Relaxed point defects in SrBaSiO4 (Pnma)

Each is one defect in a periodic cell, named by the atoms that it adds and removes. Nearby atoms may have rearranged, and its site needn't be the most stable one. Unless it was free, the lattice is the bulk crystal's, which may come from another functional.

One O vacancy (Ba16O63Si16Sr16, charge +2), loosely relaxed in r2SCAN:
111
Lattice="0 -7.5833 -10.4791 0 7.5833 -10.4791 12.2574 -7.5833 0" pbc="T T T"
O 8.021 -4.364 -19.952
Ba 2.685 -2.079 -18.498
Sr 6.122 -3.801 -18.349
Ba 9.479 -5.731 -18.07
O 10.427 -8.136 -17.391
O 0.463 -1.854 -17.189
O 0.922 1.987 -17.034
O 7.017 -5.705 -16.944
O 6.513 -1.886 -16.868
O 4.227 -3.211 -16.683
O 4.205 -0.566 -16.726
Si 5.031 -1.869 -16.135
Ba 3.483 -5.707 -15.902
Sr 12.251 -11.381 -15.689
Sr 12.207 -7.594 -15.643
Ba 8.78 -1.879 -15.61
Sr 12.171 -3.728 -15.495
Si 7.208 -5.695 -15.321
O 8.015 -7.016 -14.755
O 8.036 -4.368 -14.796
O 5.73 -5.676 -14.575
O 5.211 -1.85 -14.517
O 11.251 -9.465 -14.354
O 11.832 -5.708 -14.147
O 1.873 0.572 -14.075
O 1.9 -4.388 -14.005
O 1.858 3.217 -14.013
Si 1.112 -5.741 -13.5
Si 1.081 1.875 -13.455
Ba 2.706 -1.864 -13.346
Sr 6.16 -7.602 -13.098
Sr 6.207 -3.732 -13.149
Sr 6.187 0.01 -13.085
Ba 9.55 -5.702 -12.859
Si 11.137 -9.456 -12.73
Si 11.099 -1.874 -12.691
O 10.382 -10.806 -12.148
O 10.35 -8.156 -12.108
O 10.341 -3.216 -12.123
O 0.399 -1.87 -12.065
O 10.31 -0.56 -12.073
O 0.354 5.721 -12.009
O 0.994 -5.791 -11.858
O 0.947 1.856 -11.833
O 6.982 -5.662 -11.703
O 7.107 1.914 -11.699
O 6.568 -1.882 -11.582
O 6.528 -9.464 -11.538
O 4.276 -3.195 -11.517
O 4.268 -0.559 -11.479
O 4.223 -8.134 -11.417
Si 5.021 -9.47 -10.854
Ba 3.614 -5.602 -10.922
Si 5.062 -1.878 -10.9
Sr 0.042 -3.802 -10.71
Ba 3.476 1.888 -10.69
Sr 12.106 0.003 -10.569
Sr 0.006 -0.029 -10.466
Sr 0 3.779 -10.505
Ba 8.807 -9.482 -10.251
Ba 8.773 -1.92 -10.211
Si 7.17 -5.686 -10.081
Si 7.232 1.899 -10.073
O 7.973 -7.013 -9.525
O 7.977 -4.376 -9.493
O 8.017 0.569 -9.488
O 5.668 -5.685 -9.366
O 5.727 1.9 -9.38
O 5.175 -1.908 -9.274
O 5.126 -9.482 -9.225
O 11.499 -9.65 -9.104
O 11.458 -1.849 -9.085
O 11.882 -13.266 -8.961
O 11.84 -5.696 -8.981
O 1.988 -4.467 -8.852
O 1.869 0.556 -8.811
O 1.881 3.194 -8.832
Si 1.068 1.881 -8.253
Si 0.836 -5.206 -8.068
Ba 2.704 -1.824 -8.049
Sr 6.109 -7.579 -7.878
Sr 6.096 -3.798 -7.854
Sr 6.098 -0.006 -7.88
Ba 9.58 -5.704 -7.675
Si 11.272 -9.6 -7.486
Si 11.24 -1.875 -7.465
O 10.436 -8.269 -6.993
O 10.496 -10.937 -6.912
O 10.437 -3.209 -6.935
O 0.478 -2.011 -6.701
O 0.918 1.906 -6.627
O 7.035 -5.685 -6.479
O 6.518 -1.897 -6.372
O 4.229 -3.22 -6.198
O 4.236 -0.573 -6.211
Si 5.036 -1.897 -5.633
Ba 3.514 -5.663 -5.325
Sr 0.001 -0.008 -5.281
Ba 8.774 -1.903 -5.106
Si 7.22 -5.68 -4.86
O 8.03 -7.008 -4.309
O 8.023 -4.356 -4.295
O 5.747 -5.677 -4.098
O 5.2 -1.894 -4.009
O 11.215 -9.4 -3.835
O 11.87 -5.719 -3.711
O 1.903 0.539 -3.629
Ba 2.676 -1.897 -2.799
Sr 6.159 -3.771 -2.594
Ba 9.562 -5.683 -2.485
O 4.233 -3.205 -0.972

One Ba vacancy (Ba15O64Si16Sr16, charge -2), loosely relaxed in r2SCAN:
111
Lattice="0 -7.5833 -10.4791 0 7.5833 -10.4791 12.2574 -7.5833 0" pbc="T T T"
O 8.028 -4.369 -20.036
Ba 2.693 -1.863 -18.554
Sr 6.184 -3.797 -18.373
Ba 9.675 -5.688 -18.1
O 10.413 -8.141 -17.319
O 0.436 -1.916 -17.238
O 0.635 1.896 -17.224
O 7.113 -5.687 -16.942
O 6.562 -1.927 -16.824
O 4.332 -3.36 -16.736
O 4.192 -0.748 -16.736
Si 5.045 -1.997 -16.142
Ba 3.466 -5.688 -15.914
Sr 0.231 0.03 -15.727
Ba 8.824 -1.918 -15.507
Si 7.231 -5.687 -15.314
O 8.019 -7.009 -14.722
O 8.019 -4.365 -14.724
O 5.736 -5.687 -14.603
O 5.183 -1.996 -14.512
O 11.356 -9.449 -14.333
O 11.842 -5.686 -14.247
O 1.868 -4.357 -14.078
O 1.79 0.525 -13.818
O 1.792 3.267 -13.816
Si 1.082 -5.687 -13.507
Si 1.021 1.896 -13.393
Ba 2.669 -1.859 -13.309
Sr 6.037 0.012 -13.215
Sr 6.139 -7.567 -13.082
Sr 6.139 -3.807 -13.082
Ba 9.632 -5.687 -12.915
Si 11.178 -9.458 -12.713
Si 11.178 -1.915 -12.712
O 10.367 -10.784 -12.159
O 10.368 -0.589 -12.158
O 10.364 -8.151 -12.123
O 10.364 -3.223 -12.123
O 0.404 -1.889 -11.978
O 0.403 5.681 -11.977
O 0.947 -5.688 -11.884
O 0.733 1.895 -11.774
O 7.034 1.896 -11.751
O 7.058 -5.687 -11.659
O 6.54 -9.503 -11.639
O 6.541 -1.873 -11.638
O 4.261 -8.151 -11.441
O 4.26 -3.222 -11.44
O 4.247 -0.576 -11.444
Si 5.066 -9.48 -10.883
Si 5.066 -1.893 -10.884
Ba 3.422 1.896 -10.744
Ba 3.446 -5.687 -10.631
Sr 12.234 -11.367 -10.523
Sr 12.231 -7.602 -10.442
Sr 12.233 -3.773 -10.444
Ba 8.762 -9.463 -10.282
Ba 8.764 -1.909 -10.282
Si 7.215 1.896 -10.129
Si 7.192 -5.687 -10.029
O 8.027 0.578 -9.556
O 7.982 -7.015 -9.454
O 7.982 -4.359 -9.456
O 5.722 1.897 -9.404
O 5.251 -9.466 -9.262
O 5.692 -5.686 -9.329
O 5.248 -1.907 -9.263
O 11.775 -13.269 -9.128
O 11.295 -9.511 -9.071
O 11.295 -1.864 -9.072
O 1.794 -7.013 -8.873
O 11.851 -5.686 -8.947
O 1.795 -4.361 -8.874
O 1.886 0.572 -8.839
O 1.887 3.22 -8.839
Si 0.982 -5.686 -8.32
Si 1.096 1.897 -8.255
Ba 2.691 -1.926 -8.074
Sr 6.184 0.006 -7.894
Sr 6.011 -7.518 -7.718
Ba 9.598 -5.688 -7.65
Sr 6.01 -3.854 -7.717
Si 11.184 -9.497 -7.442
Si 11.185 -1.876 -7.442
O 10.388 -8.167 -6.876
O 10.388 -3.206 -6.876
O 10.411 -10.815 -6.838
O 0.434 -1.876 -6.758
O 0.948 1.897 -6.628
O 7.202 -5.686 -6.476
O 4.192 -3.042 -6.255
O 6.562 -1.862 -6.344
O 4.331 -0.43 -6.259
Si 5.044 -1.792 -5.662
Sr 12.247 -7.585 -5.236
Sr 0.232 -3.82 -5.247
Sr 12.248 -3.787 -5.236
Ba 8.825 -1.869 -5.028
Si 7.284 -5.686 -4.845
O 8.086 -7.018 -4.267
O 8.083 -4.353 -4.267
O 5.806 -5.688 -4.171
O 5.18 -1.793 -4.032
O 11.355 -9.506 -3.854
O 11.839 -5.686 -3.732
O 1.867 0.565 -3.599
Ba 2.667 -1.93 -2.828
Sr 6.033 -3.804 -2.737
Ba 9.569 -5.688 -2.398
O 4.246 -3.214 -0.961
Sr 12.232 -7.59 -0.044

One Ba vacancy (Ba15O64Si16Sr16, charge -1, atomic moments summing to 0.9 μB), loosely relaxed in r2SCAN:
111
Lattice="0 -7.5833 -10.4791 0 7.5833 -10.4791 12.2574 -7.5833 0" pbc="T T T"
O 8.026 -4.367 -20.046
Ba 2.681 -1.869 -18.57
Sr 6.194 -3.795 -18.374
Ba 9.672 -5.688 -18.122
O 10.418 -8.141 -17.317
O 0.434 -1.921 -17.248
O 0.625 1.896 -17.229
O 7.112 -5.687 -16.945
O 6.56 -1.922 -16.814
O 4.323 -3.343 -16.736
O 4.184 -0.749 -16.715
Si 5.052 -1.997 -16.127
Ba 3.47 -5.688 -15.913
Sr 0.207 0.022 -15.764
Ba 8.83 -1.916 -15.499
Si 7.23 -5.687 -15.317
O 8.017 -7.009 -14.724
O 8.017 -4.365 -14.726
O 5.734 -5.687 -14.605
O 5.18 -1.997 -14.501
O 11.378 -9.428 -14.339
O 11.845 -5.687 -14.248
O 1.873 -4.359 -14.082
O 1.818 0.555 -13.818
O 1.818 3.239 -13.817
Si 1.084 -5.687 -13.508
Si 0.996 1.897 -13.386
Ba 2.68 -1.911 -13.292
Sr 6.041 0.01 -13.2
Sr 6.144 -7.56 -13.073
Sr 6.145 -3.813 -13.073
Ba 9.606 -5.688 -12.906
Si 11.189 -9.443 -12.72
Si 11.189 -1.93 -12.72
O 10.382 -10.773 -12.175
O 10.383 -0.6 -12.174
O 10.374 -8.138 -12.128
O 10.375 -3.236 -12.129
O 0.415 -1.861 -11.98
O 0.415 5.654 -11.981
O 0.951 -5.687 -11.886
O 0.73 1.897 -11.779
O 7.02 1.897 -11.754
O 7.065 -5.688 -11.658
O 6.535 -9.503 -11.637
O 6.536 -1.871 -11.637
O 4.256 -8.152 -11.439
O 4.256 -3.221 -11.439
O 4.241 -0.576 -11.442
Si 5.062 -9.481 -10.88
Si 5.062 -1.892 -10.881
Ba 3.448 1.896 -10.71
Ba 3.446 -5.687 -10.628
Sr 12.236 -11.363 -10.533
Sr 12.212 -7.607 -10.415
Sr 12.214 -3.766 -10.415
Ba 8.762 -9.462 -10.294
Ba 8.764 -1.909 -10.295
Si 7.213 1.897 -10.132
Si 7.197 -5.688 -10.027
O 8.025 0.577 -9.566
O 7.983 -7.017 -9.452
O 7.983 -4.358 -9.454
O 5.725 1.897 -9.395
O 5.246 -9.465 -9.259
O 5.696 -5.686 -9.329
O 5.245 -1.907 -9.26
O 11.776 -13.268 -9.14
O 11.287 -9.512 -9.076
O 11.287 -1.862 -9.076
O 1.791 -7.014 -8.871
O 11.852 -5.686 -8.94
O 1.792 -4.358 -8.87
O 1.885 0.572 -8.84
O 1.887 3.218 -8.84
Si 0.978 -5.686 -8.325
Si 1.098 1.896 -8.251
Ba 2.682 -1.921 -8.087
Sr 6.193 0.005 -7.896
Sr 6.02 -7.523 -7.731
Ba 9.597 -5.688 -7.653
Sr 6.018 -3.85 -7.733
Si 11.18 -9.493 -7.446
Si 11.18 -1.88 -7.447
O 10.385 -8.166 -6.876
O 10.384 -3.207 -6.877
O 10.416 -10.815 -6.837
O 0.434 -1.871 -6.768
O 0.956 1.895 -6.625
O 7.193 -5.685 -6.474
O 6.559 -1.868 -6.334
O 4.321 -0.448 -6.259
O 4.183 -3.043 -6.234
Si 5.051 -1.793 -5.648
Sr 0.207 -3.813 -5.285
Sr 12.246 -7.585 -5.238
Sr 12.247 -3.788 -5.239
Ba 8.832 -1.872 -5.018
Si 7.279 -5.686 -4.847
O 8.068 -7.015 -4.258
O 8.068 -4.357 -4.258
O 5.787 -5.686 -4.184
O 5.178 -1.792 -4.022
O 11.377 -9.529 -3.86
O 11.842 -5.686 -3.733
O 1.873 0.567 -3.602
Ba 2.68 -1.878 -2.811
Sr 6.039 -3.799 -2.72
Ba 9.577 -5.688 -2.385
O 4.24 -3.213 -0.96
Sr 12.236 -7.594 -0.053

One Sr vacancy (Ba16O64Si16Sr15, charge -2), loosely relaxed in r2SCAN:
111
Lattice="0 -7.5833 -10.4791 0 7.5833 -10.4791 12.2574 -7.5833 0" pbc="T T T"
O 8.03 -4.371 -20.028
Ba 2.633 -1.832 -18.556
Ba 9.712 -5.761 -18.255
Sr 6.224 -3.771 -18.326
O 10.272 -8.228 -17.324
O 0.325 -1.928 -17.277
O 0.838 1.929 -17.048
O 7.124 -5.686 -16.942
O 4.31 -3.228 -16.753
O 6.587 -1.881 -16.809
O 4.275 -0.594 -16.674
Ba 3.487 -5.674 -16.05
Si 5.079 -1.916 -16.121
Sr 12.228 -7.6 -15.749
Ba 8.846 -1.867 -15.421
Si 7.23 -5.679 -15.313
O 7.998 -7.006 -14.71
O 8.002 -4.355 -14.71
O 5.713 -5.683 -14.642
O 5.198 -1.946 -14.493
O 11.366 -9.484 -14.294
O 1.97 -4.307 -14.336
O 11.854 -5.711 -14.211
O 1.88 0.546 -14.107
O 1.9 3.204 -14.08
Si 1.23 -5.579 -13.567
Si 1.101 1.877 -13.514
Ba 2.638 -1.934 -13.274
Sr 6.066 -7.578 -13.122
Sr 6.091 -3.826 -13.071
Sr 6.128 -0.02 -13.126
Ba 9.606 -5.689 -12.881
Si 11.135 -1.883 -12.773
Si 11.19 -9.506 -12.672
O 10.041 -0.698 -12.498
O 10.418 -3.272 -12.202
O 10.367 -10.823 -12.125
O 10.383 -8.178 -12.114
O 1.252 -5.344 -11.981
O 0.307 5.805 -11.998
O 0.411 -1.929 -11.935
O 0.969 1.877 -11.885
O 7.058 -5.725 -11.714
O 7.01 1.89 -11.714
O 6.534 -9.498 -11.633
O 6.514 -1.905 -11.613
O 4.242 -0.566 -11.459
O 4.262 -8.159 -11.433
O 4.23 -3.221 -11.415
Si 5.061 -9.483 -10.872
Si 5.035 -1.891 -10.876
Ba 3.463 1.9 -10.67
Ba 3.402 -5.756 -10.556
Sr 12.245 -11.508 -10.468
Sr 0.002 -0.002 -10.483
Sr 0.017 3.923 -10.5
Ba 8.859 -1.829 -10.408
Ba 8.797 -9.485 -10.296
Si 7.226 -5.696 -10.09
Si 7.201 1.897 -10.094
O 8.032 -4.365 -9.552
O 8.018 -7.021 -9.508
O 7.999 0.573 -9.534
O 5.747 -5.681 -9.354
O 5.251 -9.476 -9.252
O 5.203 -1.861 -9.252
O 5.727 1.912 -9.333
O 11.295 -9.464 -9.08
O 11.956 -13.393 -8.97
O 11.85 -5.657 -9.033
O 11.015 -2.237 -8.985
O 1.878 0.592 -8.852
O 1.842 -4.312 -8.763
O 1.893 3.237 -8.84
O 2.223 -6.886 -8.46
Si 1.07 1.92 -8.294
Si 1.125 -5.702 -8.191
Ba 2.655 -1.895 -8.083
Sr 6.172 -3.76 -7.895
Sr 6.131 -7.566 -7.84
Sr 6.198 -0.009 -7.845
Ba 9.621 -5.652 -7.694
Si 11.161 -9.464 -7.452
Si 11.033 -2.005 -7.399
O 10.362 -10.792 -6.887
O 10.382 -8.131 -6.86
O 0.407 -1.875 -6.753
O 0.89 1.897 -6.672
O 10.29 -3.278 -6.634
O 7.063 -5.642 -6.473
O 4.26 -3.231 -6.256
O 6.549 -1.904 -6.325
O 4.264 -0.58 -6.255
Si 5.033 -1.908 -5.652
Ba 3.415 -5.72 -5.549
Sr 0 -3.791 -5.24
Sr 0.034 0.013 -5.214
Sr 0.001 3.791 -5.244
Ba 8.772 -1.912 -4.92
Si 7.182 -5.67 -4.845
O 7.985 -6.992 -4.292
O 5.674 -5.706 -4.158
O 7.951 -4.359 -4.214
O 5.138 -1.902 -4.024
O 11.416 -9.511 -3.916
O 11.936 -5.656 -3.687
O 1.99 0.644 -3.641
Ba 2.543 -1.827 -2.712
Sr 6.039 -3.816 -2.64
Ba 9.627 -5.753 -2.409
O 4.231 -3.214 -0.94

One Sr vacancy (Ba16O64Si16Sr15, charge -1, atomic moments summing to 0.9 μB), relaxed in r2SCAN:
111
Lattice="0 -7.5833 -10.4791 0 7.5833 -10.4791 12.2574 -7.5833 0" pbc="T T T"
O 8.032 -4.375 -20.023
Ba 2.646 -1.871 -18.553
Sr 6.213 -3.773 -18.333
Ba 9.668 -5.757 -18.229
O 10.285 -8.219 -17.333
O 0.336 -1.916 -17.274
O 0.85 1.916 -17.053
O 7.134 -5.683 -16.946
O 4.297 -3.221 -16.752
O 6.575 -1.879 -16.816
O 4.267 -0.585 -16.68
Si 5.069 -1.908 -16.124
Ba 3.489 -5.676 -16.039
Sr 12.223 -7.603 -15.724
Ba 8.825 -1.876 -15.468
Si 7.237 -5.677 -15.317
O 8.009 -7.003 -14.715
O 8.01 -4.354 -14.712
O 5.72 -5.683 -14.647
O 5.19 -1.937 -14.498
O 11.359 -9.487 -14.299
O 1.958 -4.316 -14.308
O 11.847 -5.7 -14.207
O 1.874 0.561 -14.09
O 1.885 3.22 -14.066
Si 1.211 -5.595 -13.561
Si 1.089 1.89 -13.501
Ba 2.645 -1.924 -13.273
Sr 6.082 -7.579 -13.125
Sr 6.093 -3.821 -13.082
Sr 6.128 -0.021 -13.119
Ba 9.597 -5.712 -12.88
Si 11.129 -1.878 -12.779
Si 11.187 -9.503 -12.677
O 10.052 -0.692 -12.468
O 10.421 -3.258 -12.202
O 10.368 -10.82 -12.125
O 10.382 -8.176 -12.116
O 1.222 -5.367 -11.97
O 0.298 5.821 -11.995
O 0.41 -1.929 -11.943
O 0.951 1.894 -11.874
O 7.051 -5.717 -11.715
O 7.016 1.888 -11.712
O 6.536 -9.496 -11.631
O 6.519 -1.909 -11.613
O 4.243 -0.572 -11.456
O 4.265 -8.157 -11.442
O 4.232 -3.225 -11.417
Si 5.061 -9.481 -10.875
Si 5.04 -1.896 -10.875
Ba 3.466 1.893 -10.674
Ba 3.433 -5.75 -10.616
Sr 12.237 -11.489 -10.49
Sr 0.004 -0.002 -10.483
Sr 0.026 3.906 -10.48
Ba 8.831 -1.835 -10.357
Ba 8.794 -9.478 -10.29
Si 7.22 -5.69 -10.091
Si 7.201 1.895 -10.091
O 8.029 -4.361 -9.551
O 8.017 -7.014 -9.511
O 7.996 0.57 -9.526
O 5.741 -5.676 -9.354
O 5.245 -9.475 -9.254
O 5.21 -1.869 -9.251
O 5.725 1.91 -9.336
O 11.312 -9.48 -9.091
O 11.965 -13.411 -8.974
O 11.851 -5.657 -9.024
O 11.04 -2.217 -8.996
O 1.84 -4.329 -8.763
O 1.88 0.59 -8.849
O 1.892 3.234 -8.841
O 2.213 -6.894 -8.497
Si 1.074 1.916 -8.288
Si 1.133 -5.709 -8.186
Ba 2.665 -1.871 -8.085
Sr 6.168 -3.765 -7.884
Sr 6.132 -7.566 -7.848
Sr 6.18 -0.006 -7.841
Ba 9.615 -5.662 -7.693
Si 11.172 -9.476 -7.464
Si 11.05 -1.99 -7.405
O 10.376 -10.807 -6.899
O 10.387 -8.147 -6.876
O 0.415 -1.887 -6.757
O 10.302 -3.27 -6.659
O 0.9 1.901 -6.667
O 7.071 -5.65 -6.468
O 4.251 -3.231 -6.253
O 6.541 -1.903 -6.319
O 4.252 -0.581 -6.249
Si 5.024 -1.908 -5.648
Ba 3.435 -5.71 -5.497
Sr 0.001 -3.792 -5.242
Sr 0.038 0.017 -5.239
Sr 0.002 3.791 -5.243
Ba 8.771 -1.908 -4.927
Si 7.192 -5.678 -4.841
O 7.994 -7.002 -4.285
O 5.686 -5.706 -4.15
O 7.965 -4.365 -4.213
O 5.126 -1.903 -4.019
O 11.409 -9.501 -3.912
O 11.925 -5.669 -3.691
O 1.976 0.633 -3.633
Ba 2.587 -1.829 -2.734
Sr 6.049 -3.814 -2.633
Ba 9.616 -5.72 -2.412
O 4.228 -3.211 -0.944

One Si vacancy (Ba16O64Si15Sr16, charge -4), loosely relaxed in r2SCAN:
111
Lattice="0 -7.5833 -10.4791 0 7.5833 -10.4791 12.2574 -7.5833 0" pbc="T T T"
O 7.861 -4.351 -19.983
Ba 2.649 -1.893 -18.537
Ba 9.764 -5.687 -18.37
Sr 6.168 -3.784 -18.279
O 10.323 -8.189 -17.386
O 0.366 -1.925 -17.188
O 7.136 -5.69 -16.95
O 6.557 -1.87 -16.799
O 0.84 1.896 -16.819
O 4.254 -0.594 -16.669
O 4.325 -3.261 -16.627
Si 5.06 -1.899 -16.082
Ba 3.47 -5.687 -15.944
Sr 12.207 -11.367 -15.664
Sr 12.247 -7.52 -15.729
Sr 12.248 -3.856 -15.729
Ba 8.8 -1.876 -15.469
Si 7.27 -5.69 -15.33
O 8.052 -7.014 -14.737
O 8.052 -4.365 -14.737
O 5.766 -5.69 -14.624
O 5.205 -1.896 -14.46
O 11.271 -9.448 -14.317
O 1.885 -4.365 -14.162
O 11.865 -5.687 -14.076
O 1.916 0.555 -13.973
O 1.918 3.233 -13.972
Si 1.111 -5.686 -13.528
Si 1.123 1.895 -13.43
Ba 2.67 -1.959 -13.159
Sr 6.184 -7.578 -13.09
Sr 6.182 -3.799 -13.09
Sr 6.109 0.028 -13.141
Ba 9.615 -5.688 -12.87
Si 11.125 -9.448 -12.692
Si 11.126 -1.928 -12.693
O 10.255 -10.718 -12.158
O 10.256 -0.657 -12.159
O 10.383 -8.099 -12.091
O 10.383 -3.276 -12.092
O 0.358 -1.918 -11.998
O 0.359 5.708 -12
O 1.048 -5.685 -11.926
O 0.987 1.895 -11.795
O 6.64 -9.541 -11.651
O 7.121 -5.689 -11.68
O 6.871 1.896 -11.655
O 6.64 -1.837 -11.649
O 4.425 -8.178 -11.54
O 4.423 -3.198 -11.541
O 4.313 -0.563 -11.415
Si 5.156 -9.49 -10.899
Si 5.155 -1.887 -10.898
Ba 3.477 1.896 -10.696
Ba 3.363 -5.687 -10.517
Sr 0.032 -0.036 -10.471
Sr 0.032 3.828 -10.471
Sr 0.054 -7.508 -10.395
Sr 0.054 -3.867 -10.39
Ba 8.812 -9.546 -10.231
Ba 8.812 -1.83 -10.231
O 10.798 -13.27 -10.075
Si 7.251 -5.688 -10.053
Si 7.077 1.896 -10.036
O 8.044 -7.018 -9.482
O 8.042 -4.358 -9.482
O 7.862 0.558 -9.505
O 2.147 -7.586 -9.41
O 2.15 -3.793 -9.405
O 5.355 -9.483 -9.278
O 5.77 -5.689 -9.335
O 5.353 -1.895 -9.278
O 5.611 1.896 -9.25
O 11.281 -9.397 -9.053
O 11.282 -1.976 -9.054
O 11.833 -5.687 -8.989
O 1.871 0.584 -8.835
O 1.872 3.207 -8.835
Si 1.065 1.896 -8.263
Ba 2.65 -1.9 -8.057
Sr 6.1 -7.58 -7.851
Sr 6.099 -3.799 -7.85
Sr 6.169 -0.009 -7.801
Ba 9.597 -5.687 -7.641
Si 11.142 -9.444 -7.433
Si 11.142 -1.93 -7.434
O 10.323 -10.769 -6.908
O 10.343 -8.127 -6.826
O 10.344 -3.247 -6.827
O 0.366 -1.866 -6.708
O 0.891 1.896 -6.638
O 7.113 -5.691 -6.478
O 6.558 -1.925 -6.32
O 4.253 -3.198 -6.188
O 4.325 -0.531 -6.15
Ba 3.247 -5.689 -5.6
Si 5.06 -1.893 -5.603
Sr 12.207 -7.59 -5.184
Ba 8.8 -1.918 -4.99
Si 7.223 -5.69 -4.842
O 7.994 -7.02 -4.259
O 7.994 -4.359 -4.261
O 5.701 -5.689 -4.187
O 5.206 -1.896 -3.981
O 11.271 -9.512 -3.84
O 11.838 -5.687 -3.693
O 1.884 0.574 -3.681
Sr 6.107 -3.822 -2.663
Ba 2.671 -1.835 -2.679
Ba 9.67 -5.687 -2.01
O 4.312 -3.23 -0.936

One Si vacancy (Ba16O64Si15Sr16, charge -3, atomic moments summing to 0.8 μB), loosely relaxed in r2SCAN:
111
Lattice="0 -7.5833 -10.4791 0 7.5833 -10.4791 12.2574 -7.5833 0" pbc="T T T"
O 7.866 -4.349 -19.99
Ba 2.664 -1.904 -18.531
Ba 9.76 -5.688 -18.369
Sr 6.173 -3.789 -18.282
O 10.339 -8.186 -17.392
O 0.388 -1.926 -17.199
O 7.135 -5.687 -16.937
O 0.809 1.908 -16.87
O 6.555 -1.877 -16.797
O 4.295 -3.244 -16.653
O 4.248 -0.594 -16.676
Si 5.056 -1.899 -16.089
Ba 3.469 -5.682 -15.944
Sr 12.241 -7.513 -15.75
Sr 12.21 -11.368 -15.662
Sr 12.239 -3.85 -15.737
Ba 8.811 -1.881 -15.47
Si 7.261 -5.687 -15.315
O 8.039 -7.013 -14.72
O 8.034 -4.36 -14.716
O 5.752 -5.69 -14.617
O 5.195 -1.904 -14.466
O 11.312 -9.447 -14.308
O 1.897 -4.362 -14.153
O 11.855 -5.686 -14.093
O 1.905 0.565 -14.009
O 1.908 3.227 -14.003
Si 1.125 -5.684 -13.52
Si 1.113 1.896 -13.445
Ba 2.659 -1.917 -13.24
Sr 6.167 -7.588 -13.091
Sr 6.153 -3.795 -13.082
Sr 6.1 0.025 -13.136
Ba 9.607 -5.688 -12.862
Si 11.162 -9.454 -12.683
Si 11.157 -1.921 -12.684
O 10.298 -10.731 -12.148
O 10.406 -8.11 -12.089
O 10.404 -3.266 -12.091
O 10.295 -0.645 -12.147
O 0.393 -1.928 -11.971
O 0.389 5.716 -11.976
O 1.083 -5.68 -11.912
O 0.984 1.894 -11.811
O 7.086 -5.691 -11.682
O 6.872 1.895 -11.659
O 6.605 -9.528 -11.631
O 6.59 -1.856 -11.623
O 4.362 -8.188 -11.516
O 4.338 -3.194 -11.498
O 4.275 -0.56 -11.423
Si 5.119 -9.5 -10.89
Si 5.103 -1.881 -10.883
Ba 3.463 -5.726 -10.654
Ba 3.476 1.899 -10.691
Sr 0.029 -0.023 -10.472
Sr 0.031 3.817 -10.471
Sr 0.047 -7.487 -10.404
Sr 0.038 -3.893 -10.406
Ba 8.816 -1.835 -10.252
Ba 8.815 -9.542 -10.25
O 10.816 -13.267 -10.088
Si 7.246 -5.689 -10.057
Si 7.081 1.895 -10.04
O 8.04 -7.019 -9.491
O 8.039 -4.358 -9.492
O 7.867 0.555 -9.512
O 5.298 -9.486 -9.267
O 2.161 -7.383 -9.265
O 5.765 -5.688 -9.333
O 5.281 -1.892 -9.26
O 5.617 1.895 -9.253
O 2.163 -4.031 -9.218
O 11.314 -9.426 -9.063
O 11.308 -1.951 -9.063
O 11.842 -5.687 -8.985
O 1.877 0.579 -8.819
O 1.878 3.21 -8.82
Si 1.07 1.896 -8.252
Ba 2.67 -1.863 -8.033
Sr 6.112 -7.578 -7.843
Sr 6.116 -3.801 -7.842
Sr 6.179 -0.001 -7.802
Ba 9.601 -5.686 -7.645
Si 11.162 -9.448 -7.442
Si 11.159 -1.925 -7.442
O 10.342 -10.771 -6.913
O 10.361 -8.132 -6.844
O 10.358 -3.242 -6.842
O 0.392 -1.862 -6.721
O 0.894 1.895 -6.628
O 7.122 -5.69 -6.472
O 6.556 -1.917 -6.319
O 4.245 -3.195 -6.202
O 4.295 -0.548 -6.177
Ba 3.253 -5.686 -5.641
Si 5.056 -1.894 -5.613
Sr 12.207 -7.586 -5.179
Ba 8.816 -1.911 -4.989
Si 7.223 -5.689 -4.835
O 7.994 -4.358 -4.251
O 7.994 -7.02 -4.248
O 5.697 -5.689 -4.186
O 5.194 -1.889 -3.99
O 11.305 -9.506 -3.83
O 11.85 -5.685 -3.675
O 1.896 0.575 -3.67
Sr 6.1 -3.821 -2.661
Ba 2.661 -1.873 -2.748
Ba 9.656 -5.689 -2.038
O 4.285 -3.235 -0.946
